Relaxed structures from a DFT study of the aqueous equilibrium [Ru(H2O)6]²⁺ + C2H4NO2⁻ ⇌ [Ru(C2H4NO2)(H2O)4]⁺ + 2 H2O; ligand, in any protonation state: glycinate

They can include metastable forms and fragments. Learned potentials proposed many of the starting structures.

A dissolved species (2 C, 12 H, 1 N, 6 O and 1 Ru atoms, charge +1, singlet), relaxed in B3LYP-D4 in a continuum of water:
22
pbc="F F F"
Ru -0.429 -0.142 -0.247
N 0.555 0.251 1.552
C 1.987 0.519 1.27
C 2.197 1.049 -0.147
O 1.25 0.833 -0.989
O 3.264 1.621 -0.439
H 0.137 1.073 1.998
H 0.483 -0.502 2.24
H 2.542 -0.429 1.336
H 2.426 1.215 1.999
O -1.398 -0.489 -2.184
O -1.401 1.762 -0.069
O -2.149 -1.186 0.573
O 0.579 -2.035 -0.362
H -2.259 1.811 -0.521
H -1.52 0.319 -2.708
H -2.879 -1.264 -0.064
H 0.92 -2.244 -1.248
H -2.54 -0.768 1.356
H -0.871 2.482 -0.451
H 0.007 -2.785 -0.13
H -0.903 -1.09 -2.765

A dissolved species (2 C, 14 H, 1 N, 7 O and 1 Ru atoms, charge +1, singlet), relaxed in B3LYP-D4 in a continuum of water:
25
pbc="F F F"
Ru -0.621 0.313 0.047
N 1.403 0.663 0.512
C 2.288 -0.515 0.639
C 2.2 -1.367 -0.635
O 1.89 -2.583 -0.511
O 2.394 -0.776 -1.736
H 1.446 1.193 1.388
H 1.799 1.29 -0.197
H 3.337 -0.203 0.786
H 1.971 -1.1 1.51
O -0.745 2.422 -0.317
O -1.077 0.605 2.121
O -0.152 0.108 -2.032
O -0.581 -1.796 0.463
O -2.728 -0.016 -0.438
H -0.716 2.634 -1.265
H -1.566 2.829 0.008
H -1.874 1.136 2.281
H -1.23 -0.23 2.595
H -0.705 -0.545 -2.488
H 0.781 -0.208 -2.142
H 0.224 -2.277 0.15
H -1.334 -2.246 0.045
H -3.079 0.595 -1.106
H -3.325 0.073 0.323

A dissolved species (2 C, 12 H, 1 N, 6 O and 1 Ru atoms, charge +1, singlet), relaxed in B3LYP-D4 in a continuum of water:
22
pbc="F F F"
Ru -0.209 -0.088 -0.497
N 0.986 0.843 0.94
C 0.74 0.201 2.254
C -0.662 -0.401 2.334
O -1.253 -0.634 1.216
O -1.152 -0.673 3.444
H 1.988 0.819 0.734
H 0.743 1.837 0.996
H 0.895 0.899 3.089
H 1.449 -0.632 2.377
O -1.531 -1.139 -1.894
O 0.978 -1.871 -0.365
O -1.395 1.697 -0.585
O 0.879 0.523 -2.279
H -1.607 -0.705 -2.76
H -2.445 -1.232 -1.578
H 0.733 -2.541 -1.025
H 1.93 -1.727 -0.493
H -1.995 1.771 0.176
H -1.972 1.741 -1.365
H 1.602 -0.082 -2.514
H 1.298 1.395 -2.204

A dissolved species (2 C, 12 H, 1 N, 6 O and 1 Ru atoms, charge +1, singlet), relaxed in B3LYP-D4 in a continuum of water:
22
pbc="F F F"
Ru -0.392 -0.139 -0.266
N 0.644 0.21 1.513
C 2.077 0.432 1.2
C 2.274 0.959 -0.22
O 1.301 0.781 -1.041
O 3.354 1.491 -0.533
H 0.264 1.043 1.973
H 0.561 -0.543 2.202
H 2.603 -0.534 1.254
H 2.554 1.112 1.921
O -1.347 -0.463 -2.212
O -1.288 1.797 -0.05
O -2.123 -1.116 0.619
O 0.545 -2.063 -0.45
H -2.129 1.896 -0.527
H -2.318 -0.425 -2.19
H -2.802 -1.374 -0.026
H 0.422 -2.459 -1.328
H -2.593 -0.57 1.271
H -0.717 2.503 -0.398
H 0.195 -2.721 0.173
H -1.087 0.185 -2.886

A dissolved species (2 C, 12 H, 1 N, 6 O and 1 Ru atoms, charge +1, singlet), relaxed in B3LYP-D4 in a continuum of water:
22
pbc="F F F"
Ru -0.397 -0.142 -0.268
N 0.645 0.216 1.506
C 2.075 0.443 1.185
C 2.261 0.976 -0.235
O 1.285 0.792 -1.051
O 3.335 1.518 -0.553
H 0.265 1.048 1.968
H 0.57 -0.536 2.196
H 2.604 -0.522 1.231
H 2.556 1.122 1.904
O -1.356 -0.476 -2.21
O -1.318 1.782 -0.052
O -2.116 -1.132 0.626
O 0.559 -2.056 -0.457
H -2.088 1.911 -0.629
H -2.327 -0.452 -2.182
H -2.794 -1.402 -0.015
H 0.366 -2.494 -1.303
H -2.589 -0.588 1.276
H -0.709 2.505 -0.278
H 0.284 -2.693 0.223
H -1.11 0.18 -2.882

A dissolved species with 12 outer waters (2 C, 36 H, 1 N, 18 O and 1 Ru atoms, charge +1, singlet), relaxed in B3LYP-D4 in a continuum of water:
58
pbc="F F F"
Ru 0.087 -0.201 0.712
N 1.38 -0.21 2.371
C 2.764 -0.461 1.896
C 2.955 -0.064 0.437
O 1.89 0.193 -0.227
O 4.094 -0.046 -0.069
H 1.341 0.684 2.867
H 1.135 -0.917 3.068
H 2.974 -1.539 1.959
H 3.513 0.056 2.515
O -1.053 -0.09 -1.178
O -0.389 1.899 0.966
O -1.809 -0.659 1.69
O 0.546 -2.289 0.546
H -1.341 1.994 0.748
H -1.206 -0.985 -1.587
H -2.474 -0.025 1.346
H 0.964 -2.505 -0.332
H -1.742 -0.486 2.672
H 0.087 2.501 0.327
H -0.293 -2.799 0.561
H -0.477 0.395 -1.815
O 0.86 3.443 -0.831
H 0.298 4.167 -1.147
H 0.902 2.797 -1.578
O 3.528 -1.199 -2.652
H 3.758 -0.687 -1.846
H 3.249 -0.539 -3.32
O -0.124 2.24 3.703
H -0.241 2.274 2.727
H -0.511 3.072 4.057
O -3.274 -2.855 -4.117
H -3.421 -3.778 -4.381
H -4.156 -2.527 -3.88
O 1.46 -2.878 -1.899
H 2.115 -2.218 -2.233
H 0.591 -2.668 -2.292
O -1.38 -2.561 -2.133
H -2.087 -2.691 -2.808
H -1.719 -2.945 -1.298
O -2.978 1.311 0.141
H -2.5 0.848 -0.585
H -3.798 1.663 -0.234
O 0.963 1.272 -2.476
H 1.441 1.097 -3.314
H 1.505 0.84 -1.771
O -1.205 4.55 4.816
H -2.117 4.726 4.533
H -0.719 5.356 4.578
O -1.409 -0.08 4.253
H -2.201 0.084 4.785
H -0.974 0.808 4.141
O 2.556 0.578 -4.652
H 2.174 0.119 -5.417
H 3.159 1.239 -5.03
O -2.068 -3.145 0.544
H -2.445 -3.854 1.085
H -2.18 -2.311 1.057
